Relaxed structures: R-3m RbLaS2(0001) on P63/mmc MoTe2(0001)

6 cells of RbLaS2(0001) on 8 of MoTe2(0001), with [1-100] along [11-20]; the film is strained by −4.7% and −4.7% in the plane and +3.9% along its normal. The learned potential PET-MAD placed the film on the substrate, for up to three pairs of terminations. DFT then relaxed up to 6 Å on each side of the interface, with the rest of the substrate held and the rest of the film rigid, and the same atoms of each slab alone.

The interface (18 La, 32 Mo, 18 Rb, 36 S and 64 Te atoms), relaxed in r2SCAN+rVV10:
168
Lattice="7.0916 0 0 0 12.2831 0 0 0 64.8" pbc="T T F"
Te 1.768 1.024 6.779
Te 5.314 1.024 6.779
Te 3.541 4.094 6.779
Te 7.087 4.094 6.779
Te 1.768 7.165 6.779
Te 5.314 7.165 6.779
Te 3.541 10.236 6.779
Te 7.087 10.236 6.779
Mo 3.539 2.048 8.569
Mo 7.085 2.048 8.569
Mo 1.766 5.119 8.569
Mo 5.312 5.119 8.569
Mo 3.539 8.19 8.569
Mo 7.085 8.19 8.569
Mo 1.766 11.26 8.569
Mo 5.312 11.26 8.569
Te 1.767 1.024 10.362
Te 5.313 1.024 10.362
Te 3.54 4.094 10.362
Te 7.086 4.094 10.362
Te 1.767 7.165 10.362
Te 5.313 7.165 10.362
Te 3.54 10.236 10.362
Te 7.086 10.236 10.362
Te 0 2.047 13.84
Te 3.546 2.047 13.84
Te 1.773 5.118 13.84
Te 5.319 5.118 13.84
Te 0 8.189 13.84
Te 3.546 8.189 13.84
Te 1.773 11.259 13.84
Te 5.319 11.259 13.84
Mo 1.773 1.024 15.636
Mo 5.319 1.024 15.636
Mo 0 4.094 15.636
Mo 3.546 4.094 15.636
Mo 1.773 7.165 15.636
Mo 5.319 7.165 15.636
Mo 0 10.236 15.636
Mo 3.546 10.236 15.636
Te 0 2.047 17.431
Te 3.546 2.047 17.431
Te 1.773 5.118 17.431
Te 5.319 5.118 17.431
Te 0 8.189 17.431
Te 3.546 8.189 17.431
Te 1.773 11.259 17.431
Te 5.319 11.259 17.431
Te 1.773 1.024 20.96
Te 5.319 1.024 20.96
Te 0 4.094 20.96
Te 3.546 4.094 20.96
Te 1.773 7.165 20.96
Te 5.319 7.165 20.96
Te 0 10.236 20.96
Te 3.546 10.236 20.96
Mo 0 2.047 22.755
Mo 3.546 2.047 22.755
Mo 1.773 5.118 22.755
Mo 5.319 5.118 22.755
Mo 0 8.189 22.755
Mo 3.546 8.189 22.755
Mo 1.773 11.259 22.755
Mo 5.319 11.259 22.755
Te 1.773 1.024 24.551
Te 5.319 1.024 24.551
Te 0 4.094 24.551
Te 3.546 4.094 24.551
Te 1.773 7.165 24.551
Te 5.319 7.165 24.551
Te 0 10.236 24.551
Te 3.546 10.236 24.551
Te 3.549 2.042 28.02
Te 7.086 2.045 28.032
Te 1.785 5.123 28.024
Te 5.319 5.128 28.01
Te 3.551 8.202 28.025
Te 7.087 8.196 28.037
Te 1.776 11.259 28.046
Te 5.318 11.258 28.034
Mo 1.782 1.037 29.826
Mo 5.304 1.017 29.829
Mo 3.57 4.085 29.814
Mo 7.081 4.111 29.806
Mo 1.787 7.18 29.816
Mo 5.306 7.159 29.826
Mo 3.558 10.234 29.84
Mo 7.083 10.245 29.836
Te 3.547 2.055 31.627
Te 7.081 2.067 31.587
Te 1.79 5.115 31.569
Te 5.323 5.118 31.62
Te 3.546 8.188 31.63
Te 7.089 8.177 31.6
Te 1.776 11.27 31.613
Te 5.321 11.265 31.639
Rb 1.042 1.257 35.038
Rb 0.972 9.481 35.037
Rb 0.846 5.391 35.076
S 5.741 1.282 37.118
S 2.128 3.337 37.099
S 2.122 7.42 37.106
S 5.729 9.463 37.135
S 2.15 11.508 37.108
S 5.699 5.378 37.179
La 3.363 1.284 38.679
La 3.337 5.376 38.706
La 3.357 9.464 38.692
La 6.877 11.517 38.746
La 6.87 3.323 38.759
La 6.868 7.425 38.772
S 4.503 11.519 40.346
S 1.005 1.277 40.363
S 4.495 3.322 40.357
S 0.985 5.371 40.383
S 4.492 7.423 40.366
S 0.999 9.475 40.372
Rb 5.701 1.28 42.675
Rb 2.155 3.327 42.675
Rb 5.701 5.374 42.675
Rb 2.155 7.422 42.675
Rb 5.701 9.469 42.675
Rb 2.155 11.516 42.675
S 3.337 1.281 44.999
S 6.882 3.328 44.999
S 3.337 5.376 44.999
S 6.882 7.423 44.999
S 3.337 9.47 44.999
S 6.882 11.517 44.999
La 0.973 1.28 46.626
La 4.519 3.327 46.626
La 0.973 5.375 46.626
La 4.519 7.422 46.626
La 0.973 9.469 46.626
La 4.519 11.516 46.626
S 5.701 1.28 48.251
S 2.155 3.328 48.251
S 5.701 5.375 48.251
S 2.155 7.422 48.251
S 5.701 9.469 48.251
S 2.155 11.516 48.251
Rb 3.337 1.28 50.574
Rb 6.883 3.327 50.574
Rb 3.337 5.374 50.574
Rb 6.883 7.422 50.574
Rb 3.337 9.469 50.574
Rb 6.883 11.516 50.574
S 4.536 3.328 52.848
S 4.536 7.423 52.848
S 4.536 11.517 52.848
S 0.951 1.282 52.855
S 0.951 5.377 52.855
S 0.951 9.471 52.855
La 5.682 1.278 54.505
La 2.168 3.327 54.453
La 5.682 5.372 54.505
La 2.168 7.421 54.453
La 5.682 9.467 54.505
La 2.168 11.515 54.453
S 3.324 1.282 56.077
S 6.897 3.326 56.107
S 3.324 5.376 56.077
S 6.897 7.421 56.107
S 3.324 9.47 56.077
S 6.897 11.515 56.107
Rb 0.987 1.276 58.131
Rb 0.987 5.37 58.131
Rb 0.987 9.464 58.131

The strained slab of R-3m RbLaS2(0001) alone (18 La, 18 Rb and 36 S atoms), relaxed in r2SCAN+rVV10:
72
Lattice="7.0916 0 0 0 12.2831 0 0 0 38.4" pbc="T T F"
Rb 0.938 1.281 7.7
Rb 0.937 5.374 7.7
Rb 0.938 9.469 7.699
S 5.719 1.281 9.72
S 2.138 3.328 9.666
S 5.719 5.375 9.72
S 2.138 7.422 9.665
S 5.719 9.47 9.72
S 2.138 11.517 9.666
La 3.357 1.28 11.285
La 6.87 3.328 11.349
La 3.356 5.375 11.285
La 6.87 7.422 11.348
La 3.357 9.469 11.285
La 6.87 11.516 11.349
S 1.001 1.281 12.943
S 4.497 3.328 12.932
S 1.001 5.375 12.943
S 4.497 7.422 12.931
S 1.001 9.469 12.943
S 4.497 11.516 12.932
Rb 5.704 1.279 15.25
Rb 2.159 3.327 15.25
Rb 5.704 5.374 15.25
Rb 2.159 7.421 15.25
Rb 5.704 9.468 15.25
Rb 2.159 11.515 15.25
S 3.34 1.28 17.574
S 6.886 3.328 17.574
S 3.34 5.375 17.574
S 6.886 7.422 17.574
S 3.34 9.469 17.574
S 6.886 11.516 17.574
La 0.976 1.279 19.201
La 4.522 3.327 19.201
La 0.976 5.374 19.201
La 4.522 7.421 19.201
La 0.976 9.468 19.201
La 4.522 11.515 19.201
S 5.704 1.28 20.827
S 2.159 3.327 20.827
S 5.704 5.374 20.827
S 2.159 7.421 20.827
S 5.704 9.468 20.827
S 2.159 11.515 20.827
Rb 3.341 1.279 23.149
Rb 6.886 3.327 23.149
Rb 3.341 5.374 23.149
Rb 6.886 7.421 23.149
Rb 3.341 9.468 23.149
Rb 6.886 11.515 23.149
S 0.954 1.282 25.43
S 4.54 3.327 25.423
S 0.954 5.376 25.43
S 4.54 7.422 25.423
S 0.954 9.47 25.43
S 4.54 11.516 25.423
La 2.171 3.326 27.029
La 2.171 7.42 27.029
La 2.171 11.515 27.029
La 5.685 1.277 27.08
La 5.685 5.372 27.08
La 5.685 9.466 27.08
S 3.328 1.281 28.653
S 6.901 3.325 28.683
S 3.328 5.375 28.653
S 6.901 7.42 28.683
S 3.328 9.47 28.653
S 6.901 11.514 28.683
Rb 0.99 1.275 30.706
Rb 0.99 5.369 30.706
Rb 0.99 9.464 30.706
